Relaxed structures: ScW2Al4

In ScW2Al4, one Al atom in 16 was replaced by Zn, In or Sn. All runs used one cell of 28 atoms, in which the atoms and the lattice relaxed.

ScW2Al4 (I4/mmm), relaxed in PBEsol (VASP):
{"group": "I4/mmm", "cell": {"a": 6.582, "c": 5.283}, "sites": [["Al", "8h", 0.1971, 0.1971, 0.5], ["Sc", "2a", 0, 0, 0], ["W", "4d", 0, 0.5, 0.25]]}

Zn substituting for Al in ScW2Al4 (I4/mmm), 1 in 16, relaxed in r2SCAN (VASP):
{"group": "Imm2", "cell": {"a": 9.337, "b": 10.577, "c": 9.322}, "sites": [["Al", "2a", 0, 0, 0.3004], ["Al", "2b", 0, 0.5, 0.3054], ["Al", "2b", 0, 0.5, 0.6967], ["Al", "4c", 0.1923, 0, 0.5022], ["Al", "4c", 0.1966, 0.5, 0.5007], ["Al", "4d", 0, 0.2486, 0.8038], ["Al", "4d", 0, 0.2494, 0.1954], ["Al", "8e", 0.1962, 0.2504, 0.0002], ["Sc", "2a", 0, 0, 0.9923], ["Sc", "2b", 0, 0.5, 0.0007], ["Sc", "4d", 0, 0.2513, 0.4991], ["W", "8e", 0.2485, 0.3749, 0.251], ["W", "8e", 0.2498, 0.3746, 0.7508], ["Zn", "2a", 0, 0, 0.6939]]}

Zn substituting for Al in ScW2Al4 (I4/mmm), 1 in 16, relaxed in PBEsol (VASP):
{"group": "Imm2", "cell": {"a": 9.303, "b": 10.556, "c": 9.294}, "sites": [["Al", "2a", 0, 0, 0.2988], ["Al", "2b", 0, 0.5, 0.3043], ["Al", "2b", 0, 0.5, 0.698], ["Al", "4c", 0.193, 0, 0.5022], ["Al", "4c", 0.1976, 0.5, 0.5008], ["Al", "4d", 0, 0.248, 0.8026], ["Al", "4d", 0, 0.2496, 0.1967], ["Al", "8e", 0.1972, 0.2504, 0.0003], ["Sc", "2a", 0, 0, 0.9919], ["Sc", "2b", 0, 0.5, 0.0006], ["Sc", "4d", 0, 0.2513, 0.4991], ["W", "8e", 0.2487, 0.375, 0.251], ["W", "8e", 0.2498, 0.3747, 0.7509], ["Zn", "2a", 0, 0, 0.6949]]}

In substituting for Al in ScW2Al4 (I4/mmm), 1 in 16, relaxed in r2SCAN (VASP):
{"group": "Imm2", "cell": {"a": 9.426, "b": 10.619, "c": 9.345}, "sites": [["Al", "2a", 0, 0, 0.3087], ["Al", "2b", 0, 0.5, 0.3062], ["Al", "2b", 0, 0.5, 0.6956], ["Al", "4c", 0.1971, 0.5, 0.5002], ["Al", "4c", 0.2052, 0, 0.4978], ["Al", "4d", 0, 0.2482, 0.1936], ["Al", "4d", 0, 0.2551, 0.8055], ["Al", "8e", 0.197, 0.2494, 0.9998], ["In", "2a", 0, 0, 0.6914], ["Sc", "2a", 0, 0, 0.0054], ["Sc", "2b", 0, 0.5, 0.0023], ["Sc", "4d", 0, 0.2545, 0.4963], ["W", "8e", 0.2441, 0.3732, 0.2511], ["W", "8e", 0.2489, 0.1254, 0.25]]}

In substituting for Al in ScW2Al4 (I4/mmm), 1 in 16, relaxed in PBEsol (VASP):
{"group": "Imm2", "cell": {"a": 9.391, "b": 10.597, "c": 9.315}, "sites": [["Al", "2a", 0, 0, 0.3074], ["Al", "2b", 0, 0.5, 0.3049], ["Al", "2b", 0, 0.5, 0.6968], ["Al", "4c", 0.1981, 0.5, 0.5003], ["Al", "4c", 0.2059, 0, 0.4981], ["Al", "4d", 0, 0.2482, 0.1947], ["Al", "4d", 0, 0.2547, 0.8043], ["Al", "8e", 0.198, 0.2494, 0.9998], ["In", "2a", 0, 0, 0.6923], ["Sc", "2a", 0, 0, 0.0051], ["Sc", "2b", 0, 0.5, 0.0021], ["Sc", "4d", 0, 0.2542, 0.4965], ["W", "8e", 0.2444, 0.3733, 0.2511], ["W", "8e", 0.2489, 0.1252, 0.25]]}

Sn substituting for Al in ScW2Al4 (I4/mmm), 1 in 16, relaxed in r2SCAN (VASP):
{"group": "Imm2", "cell": {"a": 9.414, "b": 10.621, "c": 9.354}, "sites": [["Al", "2a", 0, 0, 0.3068], ["Al", "2b", 0, 0.5, 0.3056], ["Al", "2b", 0, 0.5, 0.6956], ["Al", "4c", 0.1964, 0.5, 0.5005], ["Al", "4c", 0.2067, 0, 0.4964], ["Al", "4d", 0, 0.2495, 0.1942], ["Al", "4d", 0, 0.2574, 0.8063], ["Al", "8e", 0.1969, 0.2491, 0.0003], ["Sc", "2a", 0, 0, 0.0042], ["Sc", "2b", 0, 0.5, 0.0022], ["Sc", "4d", 0, 0.2539, 0.4965], ["Sn", "2a", 0, 0, 0.6897], ["W", "8e", 0.2458, 0.373, 0.2514], ["W", "8e", 0.2486, 0.1255, 0.2504]]}

Sn substituting for Al in ScW2Al4 (I4/mmm), 1 in 16, relaxed in PBEsol (VASP):
{"group": "Imm2", "cell": {"a": 9.382, "b": 10.599, "c": 9.324}, "sites": [["Al", "2a", 0, 0, 0.3058], ["Al", "2b", 0, 0.5, 0.3045], ["Al", "2b", 0, 0.5, 0.6966], ["Al", "4c", 0.1974, 0.5, 0.5005], ["Al", "4c", 0.2076, 0, 0.4966], ["Al", "4d", 0, 0.2495, 0.1953], ["Al", "4d", 0, 0.2572, 0.8053], ["Al", "8e", 0.1979, 0.2491, 0.0002], ["Sc", "2a", 0, 0, 0.004], ["Sc", "2b", 0, 0.5, 0.0021], ["Sc", "4d", 0, 0.2534, 0.4969], ["Sn", "2a", 0, 0, 0.6909], ["W", "8e", 0.246, 0.3731, 0.2513], ["W", "8e", 0.2487, 0.1255, 0.2503]]}
